Relaxed crystal structures

BaMg2I6 (P-31m), relaxed in r2SCAN+rVV10:
{"group": "P-31m", "cell": {"a": 7.697, "c": 7.144}, "sites": [["Ba", "1a", 0, 0, 0], ["Mg", "2c", "1/3", "2/3", 0], ["I", "6k", 0.3787, 0, 0.2422]]}

MgI2 (P-3m1), relaxed in r2SCAN+rVV10:
{"group": "P-3m1", "cell": {"a": 4.373, "c": 14.781}, "sites": [["I", "2d", "2/3", "1/3", 0.1205], ["Mg", "2d", "1/3", "2/3", 0.2183], ["I", "2d", "1/3", "2/3", 0.3876]]}

MgIBr (P-3m1), relaxed in r2SCAN+rVV10:
{"group": "P-3m1", "cell": {"a": 4.004, "c": 13.118}, "sites": [["Br", "2d", "1/3", "2/3", 0.1223], ["Mg", "2c", 0, 0, 0.2314], ["I", "2d", "2/3", "1/3", 0.3628]]}

Mg2AlTeI5 (Cm), relaxed in r2SCAN+rVV10:
{"group": "Cm", "cell": {"a": 8.019, "b": 12.615, "c": 7.1, "beta": 89.59}, "sites": [["Mg", "2a", 0, 0, 0], ["Mg", "2a", 0.626, 0, 0.2914], ["Al", "2a", 0.2503, 0, 0.5498], ["Te", "2a", 0.2974, 0, 0.1983], ["I", "2a", 0.5583, 0, 0.6822], ["I", "4b", 0.0947, 0.1563, 0.7033], ["I", "4b", 0.8127, 0.1647, 0.1696]]}

Mg2ZnI6 (P-31m), relaxed in r2SCAN+rVV10:
{"group": "P-31m", "cell": {"a": 7.132, "c": 6.868}, "sites": [["Zn", "1a", 0, 0, 0], ["Mg", "2c", "1/3", "2/3", 0], ["I", "6k", 0.3274, 0, 0.2405]]}

MgICl (P-3m1), relaxed in r2SCAN+rVV10:
{"group": "P-3m1", "cell": {"a": 3.92, "c": 12.617}, "sites": [["Cl", "2d", "1/3", "2/3", 0.1181], ["Mg", "2c", 0, 0, 0.2174], ["I", "2d", "2/3", "1/3", 0.3567]]}

MgI2 (P42/nmc), relaxed in r2SCAN+rVV10:
{"group": "P4_2/nmc", "origin": 1, "cell": {"a": 4.332, "c": 12.773}, "sites": [["Mg", "2a", 0, 0, 0], ["I", "4d", 0, 0.5, 0.1313]]}

MgIBr (P-3m1), relaxed in r2SCAN:
{"group": "P-3m1", "cell": {"a": 4.028, "c": 13.649}, "sites": [["Br", "2d", "1/3", "2/3", 0.1276], ["Mg", "2c", 0, 0, 0.2322], ["I", "2d", "2/3", "1/3", 0.3583]]}
